Relaxed structures: amorphous Fe81B10P9

A learned potential made each cell by melting and quenching, and DFT then relaxed it at 0 K.

A cell of the glass, with its volume free (B9Fe79P9), relaxed in r2SCAN:
97
Lattice="10.3339 0 0 0 10.3339 0 0 0 10.3339" pbc="T T T"
P 3.067 7.11 0.045
B 3.413 0.037 0.188
B 10.292 9.16 0.166
Fe 3.184 3.587 0.522
Fe 7.96 6.47 0.564
Fe 5.332 7.001 0.683
Fe 8.633 2.461 0.807
Fe 0.602 3.405 0.839
Fe 6.025 4.2 0.827
B 7.068 10.057 1.1
Fe 6.456 1.651 1.435
Fe 3.593 8.745 1.438
B 0.217 1.538 1.482
Fe 1.353 10.084 1.502
Fe 9.003 0.066 1.595
P 8.253 4.521 1.639
Fe 10.27 5.615 1.675
Fe 3.694 5.702 1.858
Fe 1.683 7.224 1.863
Fe 9.727 8.057 1.854
Fe 4.024 0.882 1.975
Fe 7.279 8.167 2.026
Fe 1.981 2.231 2.6
Fe 4.499 3.257 2.617
Fe 6.242 5.708 2.72
Fe 9.759 3.236 3.102
Fe 1.734 4.761 3.096
Fe 5.045 7.621 3.056
Fe 6.197 9.952 3.084
Fe 7.007 3.489 3.219
B 5.742 1.708 3.385
Fe 8.583 6.094 3.376
Fe 0.009 0.876 3.466
P 3.749 9.42 3.567
Fe 1.395 9.253 3.746
Fe 7.841 1.313 3.838
Fe 0.366 7.068 3.948
Fe 8.975 9.112 3.859
Fe 2.915 7.203 4.107
Fe 4.346 5.171 4.231
Fe 3.97 1.178 4.422
Fe 7.115 7.674 4.412
P 3.068 3.343 4.467
B 6.102 0.802 4.903
Fe 6.987 5.262 5.099
B 5.37 6.701 5.052
Fe 5.631 2.911 5.234
Fe 0.761 3.073 5.211
P 1.396 0.889 5.25
Fe 8.393 3.302 5.304
Fe 9.968 5.152 5.275
Fe 5.217 8.847 5.293
Fe 7.581 9.803 5.64
Fe 9.449 1.249 5.703
Fe 2.967 9.699 5.757
Fe 2.198 5.069 5.856
Fe 0.099 9.379 5.899
Fe 8.967 7.287 6.031
Fe 1.203 7.284 6.13
Fe 3.737 6.971 6.387
Fe 4.991 0.512 6.549
Fe 2.879 2.38 6.54
Fe 5.099 4.868 6.684
Fe 6.472 7.114 6.846
Fe 7.127 1.639 6.877
Fe 8.094 4.755 7.221
P 2.049 8.975 7.562
P 8.957 0.236 7.707
Fe 1.062 0.97 7.684
Fe 4.916 2.536 7.727
Fe 0.183 5.54 7.717
Fe 4.604 8.742 7.906
Fe 6.99 9.391 7.871
Fe 9.157 2.594 8.007
Fe 2.949 4.514 8.043
Fe 2.128 6.872 8.346
Fe 10.17 8.695 8.262
Fe 3.438 0.426 8.432
Fe 8.492 6.936 8.41
B 5.682 0.674 8.479
B 2.944 2.398 8.677
Fe 1.04 3.281 8.738
Fe 4.498 6.397 8.702
Fe 6.675 5.443 9.021
Fe 6.939 3.02 9.092
P 4.843 4.151 9.24
P 6.426 7.686 9.21
Fe 7.504 0.789 9.601
Fe 9.16 4.583 9.645
Fe 10.068 0.788 9.792
Fe 1.925 9.114 9.759
Fe 0.001 7.065 9.995
Fe 4.702 1.772 10.108
Fe 8.275 8.853 10.118
Fe 1.617 5.299 10.22
Fe 5.45 9.675 10.246
Fe 1.998 1.507 10.316

A cell of the glass, with its volume free (B11Fe82P9), relaxed in r2SCAN:
102
Lattice="10.4466 0 0 0 10.4466 0 0 0 10.4466" pbc="T T T"
Fe 0.446 4.383 0.04
Fe 4.772 4.951 0.161
Fe 5.425 0.958 0.251
Fe 3.77 7.279 0.408
Fe 7.795 7.523 0.477
Fe 8.351 10.142 0.7
B 5.738 6.76 0.876
Fe 5.856 8.97 0.879
Fe 1.007 0.048 1.006
P 1.457 8.081 1.046
B 7.909 1.769 1.122
P 1.052 2.494 1.189
Fe 8.97 3.566 1.235
Fe 3.378 9.536 1.264
Fe 1.829 5.803 1.419
Fe 3.224 1.509 1.474
Fe 9.473 5.911 1.661
Fe 9.731 8.504 1.69
Fe 5.329 2.866 1.883
Fe 6.957 5.156 1.919
B 7.532 8.942 2.209
Fe 2.838 3.771 2.266
Fe 4.444 5.552 2.402
Fe 7.188 0.483 2.526
Fe 9.694 1.104 2.473
Fe 4.884 0.134 2.756
Fe 0.424 4.252 2.798
Fe 2.716 7.484 2.837
Fe 5.314 7.733 2.819
Fe 7.946 7.205 3.058
B 2.906 0.254 3.249
Fe 7.945 2.676 3.173
Fe 1.089 9.479 3.298
Fe 1.444 1.742 3.358
Fe 10.335 7.02 3.682
Fe 8.882 9.535 3.767
Fe 8.587 4.94 3.948
P 6.057 1.59 4.012
Fe 5.977 3.841 4.008
B 4.006 4.236 3.993
P 1.773 5.8 3.98
Fe 3.81 2.137 4.101
P 10.106 2.865 4.334
Fe 3.693 8.978 4.299
Fe 6.55 9.219 4.282
Fe 6.356 6.137 4.372
Fe 3.912 6.279 4.68
Fe 2.219 3.755 4.947
B 5.306 7.819 5.151
Fe 2.1 0.339 5.257
Fe 10.106 0.692 5.266
P 10.215 8.682 5.305
Fe 4.741 0.226 5.495
Fe 0.066 5.205 5.472
Fe 8.403 7.165 5.536
Fe 1.833 7.896 5.482
Fe 7.523 0.694 5.578
Fe 8.551 2.989 5.889
P 6.774 4.447 6.044
Fe 5.599 2.382 6.072
Fe 4.338 4.398 6.143
Fe 0.543 2.879 6.477
Fe 2.156 5.813 6.615
Fe 6.151 6.55 6.698
Fe 3.193 1.91 6.825
Fe 4.026 7.606 6.754
Fe 8.601 9.267 6.828
Fe 6.108 9.005 6.889
B 1.205 0.996 7.075
Fe 8.656 5.124 7.115
Fe 0.695 9.47 7.156
Fe 3.188 9.809 7.325
Fe 0.018 7.202 7.547
B 7.37 0.384 7.618
B 2.081 7.809 7.619
Fe 9.416 1.059 7.698
Fe 7.157 2.6 7.7
P 2.681 3.935 7.799
Fe 5.33 0.739 7.923
Fe 0.439 4.882 8.145
Fe 8.095 7.267 8.292
Fe 6.47 4.853 8.417
Fe 4.09 5.599 8.42
Fe 1.244 2.464 8.721
B 3.527 7.64 8.747
Fe 9.159 3.284 8.778
Fe 4.836 2.927 8.941
P 0.861 0.306 9.043
Fe 5.687 7.243 9.146
Fe 7.05 9.392 9.138
Fe 9.587 9.212 9.311
Fe 4.528 9.368 9.33
Fe 2.016 6.251 9.366
Fe 1.972 8.88 9.442
Fe 3.141 0.924 9.492
Fe 7.559 1.239 9.511
Fe 8.644 5.34 9.83
Fe 10.31 7.033 10.085
Fe 2.792 3.64 10.161
Fe 9.828 1.574 10.317
B 6.709 5.723 10.299
Fe 6.903 3.437 10.424

A cell of the glass, with its volume free (B9Fe79P9), relaxed in r2SCAN:
97
Lattice="10.3129 0 0 0 10.3129 0 0 0 10.3129" pbc="T T T"
Fe 4.103 4.657 0.17
Fe 7.185 8.098 0.298
Fe 10.112 5.802 0.47
P 7.941 6.021 0.61
Fe 6.075 1.004 0.911
P 0.693 7.74 0.863
P 7.761 2.521 0.985
Fe 6.332 4.476 1.013
Fe 2.718 8.771 1.001
Fe 10.101 2.099 1.084
Fe 2.468 6.28 1.24
Fe 4.974 6.741 1.227
Fe 8.161 10.227 1.193
Fe 4.198 2.573 1.369
Fe 0.24 9.926 1.4
Fe 2.057 3.924 1.708
Fe 2.167 1.221 1.817
Fe 8.949 7.695 1.93
Fe 8.827 4.266 2.004
Fe 4.358 10.034 2.016
Fe 6.123 8.468 2.401
Fe 0.271 5.861 2.834
Fe 6.473 3.022 2.851
Fe 4.547 4.646 2.871
Fe 8.602 1.683 3.018
Fe 3.708 7.718 2.992
Fe 7.349 6.036 3.099
Fe 1.226 8.138 3.217
P 9.022 9.554 3.237
Fe 6.692 0.23 3.411
Fe 0.349 3.296 3.369
Fe 4.644 1.471 3.494
Fe 0.429 0.799 3.619
Fe 2.46 5.601 3.804
Fe 2.618 10.166 3.781
B 8.236 3.533 3.885
Fe 2.707 2.844 4.038
Fe 9.389 7.56 4.462
Fe 7.234 8.445 4.49
B 5.01 3.116 4.584
Fe 5.349 6.709 4.603
Fe 4.844 9.301 4.647
Fe 9.155 5.189 4.657
B 0.905 6.554 4.814
Fe 6.594 4.482 4.876
Fe 6.922 2.091 5.009
Fe 8.781 0.291 5.244
Fe 2.844 7.737 5.204
Fe 9.361 2.662 5.421
Fe 0.987 4.336 5.533
Fe 3.906 4.625 5.458
Fe 0.603 9.189 5.524
Fe 1.246 1.601 5.77
Fe 4.028 1.465 5.864
P 2.732 9.963 6.007
Fe 7.428 6.52 6.099
Fe 6.446 0.075 6.219
B 6.087 8.302 6.17
B 5.569 5.325 6.375
Fe 10.192 6.599 6.589
Fe 5.462 3.091 6.748
Fe 8.352 8.694 6.717
Fe 2.393 5.962 6.875
Fe 9.067 4.527 7.037
Fe 4.673 7.003 7.005
Fe 2.505 3.296 7.127
Fe 7.802 2.242 7.314
Fe 9.767 0.53 7.411
Fe 4.444 9.355 7.399
Fe 2.233 8.318 7.483
B 0.761 4.886 7.582
P 0.017 8.496 7.711
Fe 6.898 4.751 7.759
B 7.641 0.055 7.971
Fe 2.272 0.776 8.033
Fe 0.174 2.859 8.043
Fe 4.372 4.837 8.087
Fe 6.545 8.486 8.225
Fe 5.664 0.866 8.504
Fe 8.563 6.678 8.589
P 4.031 2.596 8.71
Fe 0.862 6.746 8.913
B 3.193 9.193 9.15
Fe 2.103 4.803 9.205
Fe 3.575 7.05 9.245
Fe 6.162 3.082 9.414
Fe 6.065 6.214 9.435
Fe 8.957 9.211 9.357
Fe 8.293 1.36 9.47
Fe 8.458 4.041 9.541
Fe 1.201 9.21 9.508
P 0.339 0.892 9.583
B 6.972 9.999 9.68
Fe 2.081 2.469 9.942
Fe 3.653 0.669 10.074
Fe 5.056 8.982 10.088
P 0.336 3.865 10.179

A cell of the glass, with its volume free (B11Fe83P9), relaxed in r2SCAN:
103
Lattice="10.4834 0 0 0 10.4834 0 0 0 10.4834" pbc="T T T"
Fe 3.26 7.045 0.133
P 7.634 6.423 0.187
Fe 0.109 1.61 0.439
Fe 5.44 5.568 0.533
Fe 7.214 8.82 0.511
Fe 3.701 1.917 0.795
P 1.485 5.6 0.832
Fe 9.795 6.219 0.981
B 9.415 8.503 1.029
Fe 7.818 4.324 1.135
Fe 3.127 9.479 1.249
Fe 8.091 1.401 1.342
Fe 5.155 7.788 1.407
Fe 5.639 10.408 1.394
Fe 1.913 3.399 1.508
B 4.291 3.826 1.458
Fe 0.371 9.941 1.702
Fe 9.961 3.361 2.01
Fe 5.777 2.278 2.088
Fe 3.388 5.593 2.28
Fe 1.45 7.57 2.266
Fe 7.351 6.899 2.502
B 3.476 7.796 2.543
B 6.541 8.898 2.515
Fe 8.473 9.707 2.465
Fe 5.898 4.632 2.7
P 4.007 0.767 2.767
Fe 1.748 1.182 2.88
Fe 0.831 5.238 3.044
Fe 9.654 7.585 2.978
Fe 7.899 2.889 3.191
Fe 3.463 3.02 3.386
Fe 8.836 5.21 3.425
Fe 9.912 1.384 3.548
B 1.159 3.162 3.507
Fe 4.783 9.281 3.498
Fe 6.868 0.545 3.73
Fe 2.456 9.407 3.67
Fe 5.025 6.966 3.752
Fe 0.159 9.471 4
P 4.404 4.808 4.398
Fe 2.575 7.02 4.382
Fe 7.229 8.534 4.415
Fe 5.843 2.881 4.568
B 8.484 6.898 4.56
B 8.743 10.258 4.561
B 1.473 0.281 4.987
Fe 10.141 3.651 4.956
Fe 0.214 6.565 5.048
Fe 3.638 0.815 5.063
P 7.849 3.972 5.126
Fe 2.081 4.675 5.052
Fe 6.703 6.01 5.088
Fe 1.639 2.277 5.389
Fe 8.235 1.766 5.519
P 5.514 10.011 5.469
Fe 9.299 8.439 5.666
Fe 3.618 8.63 5.956
Fe 3.96 3.175 6.105
Fe 1.302 8.873 6.057
Fe 10.149 0.371 6.153
Fe 4.317 5.96 6.229
Fe 8.729 5.68 6.349
Fe 7.602 10.037 6.314
Fe 5.837 7.934 6.386
Fe 6.009 1.455 6.684
Fe 6.255 4.038 6.718
Fe 2.159 6.661 6.853
Fe 2.304 0.383 7.072
Fe 0.35 4.925 7.063
B 6.355 6.033 7.226
B 2.493 2.338 7.371
Fe 8.748 3.456 7.379
Fe 7.886 7.576 7.383
Fe 0.358 2.34 7.676
Fe 0.019 7.572 7.668
B 9.065 9.364 7.712
Fe 4.777 10.087 7.651
Fe 2.462 4.279 7.758
P 4.141 7.474 8.021
Fe 8.527 1.033 8.099
P 6.787 2.666 8.449
Fe 4.351 2.426 8.461
Fe 4.641 5.1 8.467
Fe 0.343 10.264 8.455
Fe 2.386 8.76 8.595
Fe 7.055 9.498 8.602
Fe 7.091 4.927 8.894
Fe 9.353 5.619 9.004
Fe 1.435 6.141 9.097
Fe 6.17 7.16 9.112
Fe 2.057 2.13 9.427
Fe 8.999 7.973 9.488
Fe 3.667 0.346 9.591
Fe 6.258 0.918 9.824
Fe 0.44 3.903 9.764
Fe 4.881 8.93 9.822
Fe 8.626 2.762 9.875
Fe 3.202 4.349 10.212
Fe 9.043 10.252 10.224
P 1.597 10.439 10.329
Fe 5.751 3.318 10.417
Fe 0.776 8.122 10.453
